Relaxed structures from a DFT study of randomly placed O atoms on N sites in Ta2N (P-3m1); 3.0 per 100 lattice sites, or 9% of the N sites

They can include metastable forms, forms that only their symmetry keeps from distorting, and reference structures, such as a clean host or a free molecule. Many lattices were held, and may come from another functional. Learned potentials proposed many of the starting structures, and made any amorphous part.

A periodic cell (60 N, 6 O and 132 Ta atoms), relaxed in PBEsol with the lattice free:
198
Lattice="6.1313 -5.3041 9.69 9.2433 10.6502 -0.0076 -7.6698 7.953 9.7014" pbc="T T T"
Ta 0.021 1.781 1.135
Ta 4.624 4.437 1.213
Ta 6.161 7.112 1.226
Ta 7.735 9.745 1.199
Ta 7.923 11.693 3.405
Ta 9.289 8.947 3.49
Ta 4.639 0.915 3.605
Ta 1.634 0.976 3.562
Ta 0.138 3.602 3.554
Ta 3.147 3.59 3.586
Ta 6.175 3.575 3.609
Ta 1.579 6.228 3.594
Ta 4.646 6.227 3.595
Ta 7.692 6.231 3.583
Ta 3.088 8.863 3.612
Ta 6.108 8.924 3.609
Ta 4.65 11.447 3.63
O 6.47 10.794 4.677
N 3.085 0.028 4.841
N 1.604 2.699 4.823
N 0.041 5.328 4.839
N 3.094 5.328 4.846
N 6.167 5.344 4.842
N 9.216 5.358 4.845
N 4.6 7.958 4.845
N 10.732 8.037 4.834
O 7.741 8.102 4.828
O 4.766 13.271 4.839
N 4.622 2.679 4.85
N 7.695 2.686 4.851
N 1.537 7.961 4.85
N 3.051 10.613 4.852
O -1.896 2.429 5.037
O 8.918 10.496 4.97
Ta -0.007 1.795 6.011
Ta -1.496 4.344 6.043
Ta 4.597 -0.873 6.076
Ta 1.487 -0.826 6.058
Ta 3.076 1.784 6.081
Ta 6.157 1.786 6.075
Ta 1.544 4.421 6.086
Ta 4.629 4.449 6.083
Ta 7.693 4.466 6.077
Ta 0.004 7.064 6.091
Ta 3.064 7.07 6.096
Ta 6.11 7.097 6.11
Ta 9.251 7.118 6.108
Ta 12.282 7.137 6.05
Ta 1.516 9.719 6.095
Ta 4.514 9.685 6.12
Ta 3.056 12.347 6.12
Ta 4.663 15.061 6.111
Ta 7.512 9.718 6.305
Ta 6.001 12.213 6.333
Ta 3.054 -1.754 8.432
Ta 6.152 -1.743 8.431
Ta 1.521 0.902 8.43
Ta 4.609 0.906 8.448
Ta 7.693 0.913 8.435
Ta -0.001 3.533 8.438
Ta 12.295 3.53 8.397
Ta -4.595 6.186 8.447
Ta -1.524 6.186 8.444
Ta 10.722 6.254 8.395
Ta 13.86 6.256 8.397
Ta -3.044 8.849 8.445
Ta -1.5 11.518 8.446
Ta -3.068 3.536 8.505
Ta 3.079 3.559 8.463
Ta 6.154 3.566 8.45
Ta 9.229 3.574 8.452
Ta 1.544 6.206 8.471
Ta 4.623 6.222 8.459
Ta 7.69 6.228 8.469
Ta 0.014 8.859 8.467
Ta 3.087 8.865 8.473
Ta 6.147 8.872 8.542
Ta 9.232 8.889 8.492
Ta 1.56 11.518 8.462
Ta 7.702 11.536 8.536
Ta 0.033 14.168 8.454
Ta 3.107 14.173 8.46
Ta 4.605 11.515 8.572
N 4.595 -2.632 9.646
N 7.719 -2.619 9.641
N 3.059 0.017 9.672
N 6.158 0.029 9.667
N 9.224 0.02 9.673
N -1.523 2.667 9.729
N 1.534 2.657 9.687
N 4.62 2.668 9.685
N 7.68 2.668 9.682
N 10.767 2.697 9.684
N -3.066 5.316 9.701
N 0.002 5.301 9.691
N 3.083 5.319 9.697
N 6.149 5.324 9.696
N 9.243 5.334 9.692
O 12.266 5.324 9.653
N -4.581 7.963 9.677
N -1.531 7.956 9.693
N 1.54 7.97 9.703
N 4.592 7.96 9.73
N 7.702 7.979 9.728
N 10.77 7.994 9.675
N -3.048 10.62 9.685
N 0.01 10.631 9.704
N 3.044 10.611 9.743
N 9.256 10.654 9.717
N -1.502 13.288 9.692
N 1.562 13.282 9.703
N 4.628 13.309 9.732
N 0.025 15.936 9.676
N 3.111 15.946 9.681
N 6.165 10.634 9.759
Ta 4.607 -0.879 10.886
Ta 7.678 -0.873 10.905
Ta 0.011 1.773 10.95
Ta 3.077 1.775 10.922
Ta 6.147 1.775 10.924
Ta 9.225 1.787 10.902
Ta -1.529 4.431 10.941
Ta 1.54 4.423 10.933
Ta 4.616 4.427 10.929
Ta 7.693 4.434 10.918
Ta -6.139 7.075 10.901
Ta -3.071 7.079 10.935
Ta -0.003 7.075 10.939
Ta 3.064 7.073 10.944
Ta 6.152 7.084 10.943
Ta 9.251 7.086 10.938
Ta 12.311 7.143 10.892
Ta -4.599 9.725 10.927
Ta -1.531 9.732 10.937
Ta 10.782 9.763 10.912
Ta 0.013 12.406 10.943
Ta 1.561 15.062 10.911
Ta 4.637 15.076 10.94
Ta 10.738 4.431 10.979
Ta 1.524 9.733 10.951
Ta 4.609 9.736 10.967
Ta 7.716 9.748 10.961
Ta 3.087 12.405 10.954
Ta 6.175 12.417 10.954
Ta 3.173 -1.761 13.207
Ta 1.55 0.846 13.314
Ta 4.619 0.856 13.302
Ta 0.006 3.534 13.312
Ta 3.08 3.531 13.3
Ta 6.144 3.547 13.295
Ta -4.627 6.221 13.317
Ta -1.533 6.201 13.312
Ta 1.547 6.201 13.309
Ta 4.619 6.206 13.305
Ta 7.696 6.214 13.296
Ta 0.017 8.863 13.32
Ta 3.088 8.868 13.311
Ta 6.171 8.868 13.31
Ta 9.248 8.858 13.289
Ta 1.554 11.535 13.314
Ta 4.628 11.532 13.316
Ta 7.718 11.521 13.311
Ta 3.076 14.208 13.317
Ta 6.163 14.197 13.306
N 3.083 -0.047 14.534
N -1.536 2.647 14.539
N 1.55 2.639 14.532
N 4.615 2.644 14.528
N -3.074 5.317 14.54
N 0.007 5.305 14.535
N 3.08 5.307 14.531
N 6.157 5.316 14.532
N -1.533 7.966 14.548
N 1.55 7.972 14.543
N 4.627 7.977 14.536
N 7.712 7.976 14.531
N 3.088 10.635 14.545
N 6.172 10.638 14.543
N 9.256 10.621 14.536
N 4.631 13.307 14.536
Ta 3.084 1.733 15.762
Ta 0.011 1.75 15.765
Ta -1.54 4.414 15.774
Ta 1.541 4.412 15.763
Ta 4.607 4.417 15.765
Ta 0.009 7.071 15.768
Ta 3.091 7.082 15.764
Ta 6.161 7.086 15.766
Ta 1.553 9.742 15.774
Ta 4.631 9.749 15.768
Ta 7.72 9.738 15.761
Ta 3.095 12.416 15.761
Ta 6.169 12.409 15.762
Ta 0.013 3.543 18.129
Ta 1.57 6.217 18.125
Ta 3.096 8.87 18.143
Ta 7.697 11.526 18.137
N -1.536 2.648 19.346

A periodic cell (60 N, 6 O and 132 Ta atoms), relaxed in PBEsol with the lattice free:
198
Lattice="10.7405 7.965 -0.0173 -4.6209 7.9712 9.6963 7.6677 -7.9786 9.6772" pbc="T T T"
N 0.002 -0.002 0.006
Ta 7.675 4.424 1.223
Ta 9.21 7.081 1.226
Ta 3.037 1.757 1.271
Ta 4.612 4.471 1.275
Ta 3.064 -1.779 3.609
Ta 1.524 0.884 3.609
Ta 4.589 0.887 3.604
Ta 7.661 0.883 3.589
Ta -0.01 3.545 3.614
Ta 3.053 3.541 3.621
Ta 6.123 3.542 3.602
Ta 9.197 3.536 3.601
Ta 4.581 6.202 3.615
Ta 7.659 6.201 3.597
Ta 10.732 6.195 3.597
Ta 9.197 8.855 3.59
N 4.596 -2.666 4.837
N 3.063 -0.002 4.84
N 6.133 -0.002 4.835
N 10.75 2.644 4.823
N 4.602 2.651 4.845
N 7.66 2.651 4.827
N 3.053 5.321 4.846
N 6.133 5.31 4.835
N 9.197 5.317 4.83
N 12.279 5.303 4.821
N 4.57 7.988 4.841
N 7.672 7.969 4.833
N 10.727 7.967 4.832
N 9.203 10.623 4.835
N 1.523 2.652 4.851
N -0.008 5.314 4.854
Ta 9.208 1.765 6.049
Ta 10.743 4.416 6.048
Ta 6.139 -3.55 6.053
Ta 4.605 -0.895 6.074
Ta 7.676 -0.89 6.063
Ta 12.244 1.74 6.1
Ta -0.004 1.77 6.089
Ta 3.068 1.764 6.079
Ta 6.138 1.768 6.072
Ta -1.543 4.434 6.085
Ta 1.527 4.436 6.078
Ta 4.601 4.426 6.069
Ta 7.672 4.425 6.062
Ta 13.808 4.451 6.088
Ta -0.035 7.074 6.103
Ta 3.096 7.069 6.118
Ta 6.131 7.087 6.065
Ta 9.2 7.081 6.075
Ta 12.273 7.074 6.06
Ta 4.625 9.726 6.118
Ta 7.665 9.741 6.07
Ta 7.658 -4.476 8.409
Ta 3.057 -1.783 8.446
Ta 6.098 -1.763 8.404
Ta 9.23 -1.764 8.407
Ta 12.27 -1.792 8.434
Ta 7.661 0.828 8.411
Ta 1.526 0.877 8.445
Ta 10.726 0.877 8.441
Ta 13.804 0.871 8.428
Ta 16.869 0.873 8.43
Ta 3.049 3.535 8.446
Ta 12.266 3.531 8.437
Ta 15.341 3.533 8.429
Ta 6.085 3.552 8.403
Ta 9.227 3.551 8.389
Ta 4.586 6.196 8.445
Ta 7.653 6.188 8.441
Ta 10.727 6.19 8.43
Ta -0.021 8.815 8.443
Ta 9.189 8.85 8.444
Ta 6.118 8.854 8.443
Ta 7.658 11.514 8.441
Ta 6.12 14.173 8.442
Ta 4.597 0.876 8.456
Ta -0.016 3.539 8.456
Ta -1.548 6.206 8.451
Ta 1.515 6.196 8.461
Ta 3.046 8.854 8.485
Ta 4.585 11.513 8.461
N 6.125 -5.318 9.682
N 9.204 -5.311 9.681
N 4.601 -2.669 9.682
O 7.653 -2.669 9.687
N 10.744 -2.686 9.668
N 13.806 -2.657 9.672
N 3.053 -0.01 9.682
N 6.135 -0.016 9.68
N 9.191 -0.014 9.666
N 12.282 -0.013 9.659
N 15.338 -0.014 9.664
N 13.815 2.646 9.661
N 1.524 2.65 9.688
N 4.594 2.652 9.679
O 7.662 2.667 9.666
N 10.729 2.653 9.659
N -0.015 5.313 9.694
N 3.062 5.305 9.687
N 6.131 5.297 9.677
N 9.193 5.293 9.667
N 12.262 5.304 9.667
N -1.557 7.969 9.698
N 1.516 7.965 9.698
N 4.596 7.963 9.686
N 7.659 7.963 9.673
N 10.735 7.96 9.668
O -0.035 10.642 9.691
N 3.056 10.629 9.696
N 6.129 10.626 9.68
N 9.192 10.622 9.672
N 4.59 13.288 9.686
N 7.654 13.283 9.68
Ta 7.67 -6.199 10.905
Ta 9.246 -3.559 10.949
Ta 4.601 -0.898 10.909
Ta 10.74 -0.897 10.874
Ta 13.81 -0.892 10.912
Ta 7.67 -0.845 10.942
Ta 6.107 1.742 10.942
Ta 9.24 1.742 10.916
Ta 3.065 1.764 10.914
Ta 12.276 1.763 10.881
Ta 15.339 1.759 10.908
Ta -1.545 4.425 10.921
Ta 1.523 4.421 10.926
Ta 4.607 4.413 10.919
Ta 10.729 4.416 10.9
Ta 13.797 4.409 10.903
Ta -3.084 7.088 10.936
Ta -0.013 7.092 10.924
Ta 3.059 7.075 10.923
Ta 6.131 7.074 10.91
Ta 9.2 7.077 10.902
Ta 12.268 7.072 10.906
Ta 4.598 9.738 10.92
Ta 7.664 9.734 10.905
Ta 10.732 9.731 10.9
Ta 6.126 12.392 10.925
Ta 6.094 -3.576 10.959
Ta 7.674 4.459 10.956
Ta 1.557 9.722 10.951
Ta 10.765 0.848 13.164
Ta 9.188 8.803 13.232
Ta 7.615 11.526 13.247
Ta 6.124 -1.778 13.305
Ta 9.185 -1.816 13.265
Ta 1.512 0.884 13.294
Ta 4.581 0.88 13.284
Ta 7.619 0.886 13.266
Ta 13.786 0.883 13.289
Ta 3.047 3.535 13.288
Ta 6.12 3.528 13.297
Ta 9.154 3.544 13.26
Ta 12.284 3.55 13.251
Ta 15.329 3.53 13.283
Ta 0.01 3.558 13.261
Ta 1.511 6.195 13.298
Ta 4.578 6.192 13.281
Ta 7.65 6.187 13.285
Ta 10.721 6.179 13.289
Ta 13.792 6.184 13.269
Ta 6.118 8.848 13.284
N 4.582 -2.66 14.531
N 3.05 -0.014 14.526
N 6.113 -0.011 14.524
O 9.243 0.061 14.527
N 1.515 2.649 14.527
N 4.58 2.649 14.524
N 7.669 2.639 14.521
O 10.698 2.574 14.521
N 13.785 2.648 14.517
N 3.054 5.307 14.523
N 6.112 5.311 14.519
N 9.189 5.303 14.515
N 12.264 5.303 14.515
N 4.585 7.957 14.521
N 7.656 7.973 14.513
N 10.722 7.966 14.509
O 9.18 10.603 14.51
Ta 6.128 1.757 15.743
Ta 7.664 4.42 15.74
Ta 13.786 4.415 15.749
Ta 9.19 7.082 15.744
Ta 4.584 -0.89 15.767
Ta 3.058 1.767 15.765
Ta 4.59 4.422 15.755
Ta 10.725 4.455 15.776
Ta 6.124 7.077 15.761
Ta 12.255 7.075 15.752
Ta 10.762 9.713 15.78
Ta 9.141 1.802 15.864
Ta 4.581 0.882 18.144
Ta 9.214 3.548 18.118
Ta 6.058 3.555 18.092
Ta 10.717 6.181 18.119

A periodic cell (60 N, 6 O and 132 Ta atoms), relaxed in PBEsol with the lattice free:
198
Lattice="-6.1348 5.3161 9.7021 -10.7416 -7.9754 -4.8494 3.0725 -10.64 9.7011" pbc="T T T"
Ta -10.741 -9.75 -1.228
Ta -12.277 -7.09 -1.24
Ta -9.204 -7.093 -1.238
Ta -7.669 -4.431 -1.233
Ta -4.602 -4.43 -1.224
N -9.203 -10.64 0.006
N -10.74 -7.973 0.001
N -7.665 -7.977 0.003
N -12.275 -5.319 -0.003
N -9.212 -5.315 -0.004
N -6.136 -5.323 0.002
N -4.602 -2.656 0.009
Ta -7.665 -11.528 1.238
Ta -9.2 -8.862 1.235
Ta -6.126 -8.869 1.239
Ta -10.741 -6.202 1.235
Ta -7.67 -6.203 1.23
Ta -4.599 -6.205 1.24
Ta -9.208 -3.542 1.234
Ta -6.138 -3.545 1.235
Ta -3.066 -3.546 1.241
Ta -1.527 -0.892 1.232
Ta -4.57 -0.912 1.279
Ta -7.669 -15.067 3.626
Ta -9.204 -12.414 3.606
Ta -6.138 -12.412 3.616
Ta -10.742 -9.749 3.614
Ta -7.675 -9.748 3.606
Ta -4.605 -9.75 3.623
Ta -12.278 -7.082 3.62
Ta -9.21 -7.127 3.574
Ta -6.145 -7.084 3.613
Ta -3.067 -7.089 3.61
Ta -13.77 -4.409 3.574
Ta -10.777 -4.406 3.575
Ta -7.641 -4.407 3.579
Ta -4.602 -4.433 3.613
Ta -1.532 -4.431 3.613
Ta -9.207 -1.773 3.62
Ta -6.138 -1.772 3.626
Ta -3.069 -1.77 3.609
Ta -4.605 0.885 3.625
N -4.598 -13.302 4.849
N -9.201 -10.642 4.848
N -3.062 -10.638 4.848
N -10.733 -7.975 4.848
N -4.606 -7.973 4.848
N -1.53 -7.972 4.848
N -12.277 -5.313 4.848
O -9.212 -5.318 4.846
N -6.133 -15.957 4.857
N -10.735 -13.297 4.851
N -7.675 -13.294 4.853
N -6.147 -10.632 4.85
N -7.675 -7.976 4.851
N -6.143 -5.317 4.853
N -3.067 -5.319 4.853
N 0.001 -5.323 4.852
N -16.869 -2.668 4.855
N -13.814 -2.666 4.854
N -10.737 -2.665 4.856
N -7.675 -2.663 4.853
N -4.595 -2.663 4.854
N -1.534 -2.662 4.854
N -9.212 0.012 4.855
N -6.134 0 4.859
N -3.063 -0.006 4.855
Ta -7.669 -16.849 6.087
Ta -9.203 -14.185 6.095
Ta -6.133 -14.185 6.087
Ta -10.741 -11.523 6.077
Ta -7.671 -11.524 6.092
Ta -4.595 -11.527 6.069
Ta -1.529 -11.484 6.114
Ta -12.274 -8.868 6.069
Ta -9.204 -8.861 6.088
Ta -6.135 -8.865 6.093
Ta -3.064 -8.865 6.074
Ta 0.005 -8.866 6.085
Ta -13.771 -6.226 6.12
Ta -10.779 -6.227 6.113
Ta -7.639 -6.229 6.119
Ta -4.603 -6.206 6.088
Ta -1.53 -6.208 6.092
Ta 1.54 -6.216 6.09
Ta -12.27 -3.553 6.087
Ta 0.01 -3.551 6.089
Ta -15.339 -3.51 6.137
Ta -9.205 -3.51 6.124
Ta -6.143 -3.549 6.09
Ta -3.067 -3.547 6.096
Ta -13.802 -0.887 6.09
Ta -10.737 -0.882 6.089
Ta -7.67 -0.887 6.085
Ta -4.602 -0.888 6.094
Ta -1.529 -0.889 6.093
Ta -6.137 1.774 6.082
Ta -3.07 1.773 6.081
Ta -3.061 -12.451 8.437
Ta -12.274 -12.449 8.416
Ta -13.836 -9.732 8.421
Ta -10.708 -9.729 8.421
Ta -4.639 -9.73 8.412
Ta -1.494 -9.74 8.415
Ta -9.207 -7.131 8.439
Ta -10.768 -4.417 8.44
Ta -7.63 -4.417 8.432
Ta -4.605 0.849 8.422
Ta -6.172 3.567 8.426
Ta -10.744 -15.066 8.469
Ta -7.67 -15.071 8.455
Ta -9.211 -12.406 8.464
Ta -6.129 -12.407 8.458
Ta 0.003 -12.405 8.482
Ta -7.672 -9.753 8.473
Ta 1.539 -9.75 8.472
Ta -15.338 -7.095 8.474
Ta -12.269 -7.094 8.469
Ta -6.141 -7.087 8.473
Ta -3.068 -7.101 8.461
Ta 0.001 -7.097 8.467
Ta -13.806 -4.436 8.474
Ta -4.6 -4.434 8.461
Ta -1.531 -4.436 8.458
Ta -12.27 -1.778 8.466
Ta -9.204 -1.784 8.472
Ta -6.139 -1.772 8.468
Ta -3.069 -1.772 8.466
Ta -7.669 0.888 8.467
N -10.744 -13.284 9.701
N -7.665 -13.301 9.693
N -4.599 -13.29 9.7
O -12.267 -10.647 9.704
N -9.218 -10.641 9.702
N -6.119 -10.646 9.698
O -3.074 -10.624 9.701
N -0.01 -10.634 9.707
N -13.803 -7.992 9.702
N -10.74 -7.99 9.702
N -7.671 -7.979 9.699
N -4.585 -7.994 9.698
N -1.538 -7.992 9.7
N 1.536 -7.979 9.707
N -12.265 -5.321 9.705
O -9.198 -5.315 9.713
N -6.132 -5.317 9.704
N -3.061 -5.321 9.696
N -10.737 -2.662 9.704
N -7.672 -2.671 9.704
N -4.604 -2.663 9.702
N -1.535 -2.668 9.691
N -9.199 -0.002 9.705
N -6.129 0.008 9.703
N -3.077 0.004 9.696
N -7.654 2.651 9.706
O -4.602 2.662 9.701
Ta -9.202 -14.186 10.932
Ta -7.667 -11.528 10.931
Ta -9.203 -8.871 10.928
Ta -6.123 -8.875 10.919
Ta -0.001 -8.869 10.942
Ta -4.594 -6.212 10.932
Ta -1.53 -6.206 10.938
Ta -6.136 -3.551 10.938
Ta -3.067 -3.551 10.931
Ta -7.663 -0.889 10.941
Ta -4.595 -0.887 10.938
Ta -10.697 -11.55 10.985
Ta -4.632 -11.55 10.983
Ta -12.27 -8.834 10.977
Ta -3.061 -8.827 10.991
Ta -10.763 -6.24 10.976
Ta -7.625 -6.236 10.969
Ta -9.204 -3.503 10.978
Ta -6.166 1.745 10.989
Ta -12.273 -12.415 13.326
Ta -9.203 -12.411 13.318
Ta -10.731 -9.754 13.328
Ta -7.666 -9.8 13.268
Ta -4.606 -9.749 13.33
Ta -9.239 -7.072 13.291
Ta -6.106 -7.067 13.27
Ta -3.072 -7.094 13.321
Ta -7.668 -4.434 13.323
Ta -4.592 -4.431 13.316
Ta -6.13 -1.774 13.317
N -1.533 -7.981 14.548
N -6.132 -5.324 14.55
N -9.191 -10.63 14.557
O -7.656 -8.003 14.553
N -4.615 -7.981 14.553
N -3.061 -5.307 14.554
N -4.585 -2.661 14.552
Ta -9.236 -8.88 15.835
Ta -6.098 -8.887 15.842
Ta -4.598 -6.213 15.788
Ta -1.528 -6.202 15.778
Ta -3.101 -3.567 15.838
